Relaxed structures: Cd4MnSe4Te

One point defect at a time was put into Cd4MnSe4Te: Se vacancy; Te-on-Se antisite. The perfect cell has 30 atoms. Its lattice was held, and the atoms relaxed.

A neutral Se vacancy in Cd4MnSe4Te (I-4), 30-atom cell, spin-polarized, relaxed in HSE06:
29
Lattice="0 -9.7732 0 9.7732 0 0 4.8866 -4.8866 9.2699" pbc="T T T"
Cd 3.951 -2.029 0.082
Cd 6.203 -7.896 0.577
Se 1.893 -0.977 1.524
Te 9.696 -5.102 1.607
Se 3.998 -6.724 1.67
Se 5.937 -2.807 1.664
Cd 6.998 -10.239 2.796
Cd 8.33 -7.359 2.9
Cd 2.768 -8.667 3.065
Mn 4.93 -4.762 3.122
Cd 10.695 -2.928 3.152
Se 8.766 -11.517 4.56
Te 4.836 -9.779 4.634
Se 10.506 -7.916 4.61
Se 6.786 -5.811 4.596
Se 2.956 -3.933 4.588
Cd 11.665 -5.929 6.018
Cd 7.824 -3.782 6.018
Mn 9.805 -9.826 6.234
Cd 5.898 -7.737 6.235
Cd 3.771 -11.818 6.307
Se 5.872 -12.752 7.725
Se 7.899 -8.812 7.704
Se 13.634 -6.801 7.725
Te 9.848 -4.748 7.837
Se 11.611 -10.83 7.852
Mn 5.301 -5.119 8.911
Cd 6.978 -10.787 9.243
Cd 12.612 -8.786 9.254

A neutral Se vacancy in Cd4MnSe4Te (I-4), 30-atom cell, spin-polarized, relaxed in PBEsol:
29
Lattice="0 -9.6355 0 9.6355 0 0 4.8178 -4.8178 9.131" pbc="T T T"
Cd 3.892 -2.002 0.079
Cd 6.17 -7.814 0.615
Se 1.842 -0.953 1.486
Te 9.561 -5.05 1.586
Se 3.977 -6.602 1.664
Se 5.848 -2.769 1.675
Cd 6.921 -10.053 2.716
Cd 8.204 -7.289 2.837
Cd 2.729 -8.535 3.018
Mn 4.871 -4.684 3.062
Cd 10.541 -2.885 3.113
Se 8.641 -11.314 4.502
Se 6.674 -5.714 4.489
Se 2.946 -3.897 4.49
Te 4.78 -9.642 4.564
Se 10.326 -7.839 4.556
Cd 11.49 -5.853 5.915
Cd 7.706 -3.721 5.922
Mn 9.676 -9.701 6.145
Cd 3.706 -11.658 6.215
Cd 5.813 -7.602 6.154
Se 5.773 -12.598 7.632
Se 7.82 -8.698 7.555
Se 13.429 -6.684 7.633
Se 11.403 -10.69 7.728
Te 9.715 -4.658 7.729
Mn 5.208 -5.051 8.786
Cd 6.902 -10.641 9.097
Cd 12.416 -8.672 9.115

A neutral Se vacancy in Cd4MnSe4Te (I-4), 30-atom cell, spin-polarized, relaxed in r2SCAN:
29
Lattice="0 -9.743 0 9.743 0 0 4.8715 -4.8715 9.235" pbc="T T T"
Cd 3.937 -2.024 0.087
Cd 6.224 -7.891 0.604
Se 1.87 -0.967 1.514
Te 9.667 -5.097 1.601
Se 4.009 -6.691 1.669
Se 5.919 -2.796 1.679
Cd 6.992 -10.175 2.759
Cd 8.296 -7.364 2.87
Cd 2.759 -8.63 3.051
Mn 4.923 -4.742 3.106
Cd 10.659 -2.919 3.147
Se 8.735 -11.462 4.547
Te 4.827 -9.751 4.615
Se 10.457 -7.906 4.598
Se 6.762 -5.789 4.561
Se 2.962 -3.931 4.557
Cd 11.62 -5.915 5.988
Cd 7.794 -3.766 5.99
Mn 9.777 -9.8 6.212
Cd 5.879 -7.702 6.217
Cd 3.748 -11.784 6.287
Se 5.842 -12.726 7.707
Se 7.888 -8.788 7.663
Se 13.585 -6.767 7.707
Se 11.552 -10.799 7.82
Te 9.818 -4.722 7.815
Mn 5.276 -5.106 8.881
Cd 6.97 -10.76 9.204
Cd 12.563 -8.761 9.219

A neutral Te-on-Se antisite in Cd4MnSe4Te (I-4), 30-atom cell, spin-polarized, relaxed in HSE06:
30
Lattice="0 -9.7732 0 9.7732 0 0 4.8866 -4.8866 9.2699" pbc="T T T"
Cd 5.81 -7.678 0.032
Cd 3.885 -2.062 0.092
Te 7.909 -8.829 1.487
Se 1.924 -0.952 1.502
Se 3.888 -6.745 1.592
Te 9.775 -4.842 1.555
Se 5.823 -3.068 1.591
Cd 2.839 -8.737 3.003
Cd 6.887 -10.9 3.057
Mn 4.865 -4.908 3.099
Cd 10.816 -2.818 3.188
Cd 8.78 -6.839 3.259
Te 4.859 -9.797 4.648
Se 6.737 -5.817 4.61
Se 3.012 -3.936 4.597
Se 8.844 -11.654 4.698
Se 10.743 -7.878 4.702
Cd 11.841 -5.901 6.106
Cd 7.733 -3.855 6.085
Mn 9.762 -9.751 6.165
Cd 5.929 -7.76 6.248
Cd 3.831 -11.825 6.293
Se 5.846 -12.765 7.748
Se 11.624 -10.691 7.662
Se 7.9 -8.829 7.678
Se 13.737 -6.792 7.749
Te 9.76 -4.904 7.709
Cd 6.899 -10.781 9.177
Cd 12.617 -8.748 9.177
Mn 5.022 -4.95 9.174

A neutral Te-on-Se antisite in Cd4MnSe4Te (I-4), 30-atom cell, spin-polarized, relaxed in PBEsol:
30
Lattice="0 -9.6355 0 9.6355 0 0 4.8178 -4.8178 9.131" pbc="T T T"
Cd 5.729 -7.56 0.042
Cd 3.83 -2.041 0.101
Te 7.836 -8.722 1.428
Te 9.636 -4.776 1.535
Se 1.87 -0.927 1.457
Se 3.845 -6.62 1.597
Se 5.73 -3.057 1.593
Cd 6.8 -10.748 3.002
Cd 2.789 -8.611 2.954
Mn 4.795 -4.839 3.055
Cd 10.663 -2.768 3.149
Cd 8.652 -6.759 3.217
Se 6.612 -5.726 4.513
Se 2.998 -3.89 4.501
Te 4.793 -9.657 4.577
Se 8.73 -11.46 4.655
Se 10.58 -7.795 4.661
Cd 11.681 -5.815 6.008
Cd 7.611 -3.799 5.984
Mn 9.622 -9.612 6.072
Cd 3.773 -11.665 6.205
Cd 5.847 -7.639 6.164
Se 11.43 -10.528 7.52
Se 7.819 -8.714 7.539
Te 9.62 -4.833 7.594
Se 5.752 -12.608 7.657
Se 13.551 -6.67 7.659
Cd 6.812 -10.628 9.034
Cd 12.43 -8.626 9.032
Mn 4.965 -4.887 9.025

A neutral Te-on-Se antisite in Cd4MnSe4Te (I-4), 30-atom cell, spin-polarized, relaxed in r2SCAN:
30
Lattice="0 -9.743 0 9.743 0 0 4.8715 -4.8715 9.235" pbc="T T T"
Cd 5.792 -7.648 0.038
Cd 3.873 -2.061 0.096
Te 7.9 -8.81 1.467
Te 9.745 -4.826 1.55
Se 1.907 -0.945 1.486
Se 3.879 -6.711 1.599
Se 5.798 -3.076 1.596
Cd 6.87 -10.872 3.04
Cd 2.825 -8.709 2.989
Mn 4.848 -4.894 3.088
Cd 10.785 -2.803 3.183
Cd 8.751 -6.824 3.253
Te 4.846 -9.766 4.631
Se 6.701 -5.793 4.579
Se 3.017 -3.929 4.569
Se 8.823 -11.604 4.692
Se 10.705 -7.866 4.698
Mn 9.731 -9.72 6.141
Cd 11.81 -5.883 6.079
Cd 7.701 -3.84 6.055
Cd 5.914 -7.729 6.229
Cd 3.814 -11.792 6.276
Se 11.572 -10.651 7.622
Se 7.89 -8.807 7.637
Se 5.822 -12.737 7.73
Se 13.7 -6.758 7.731
Te 9.728 -4.888 7.678
Cd 6.883 -10.748 9.137
Cd 12.573 -8.719 9.137
Mn 5.013 -4.938 9.135
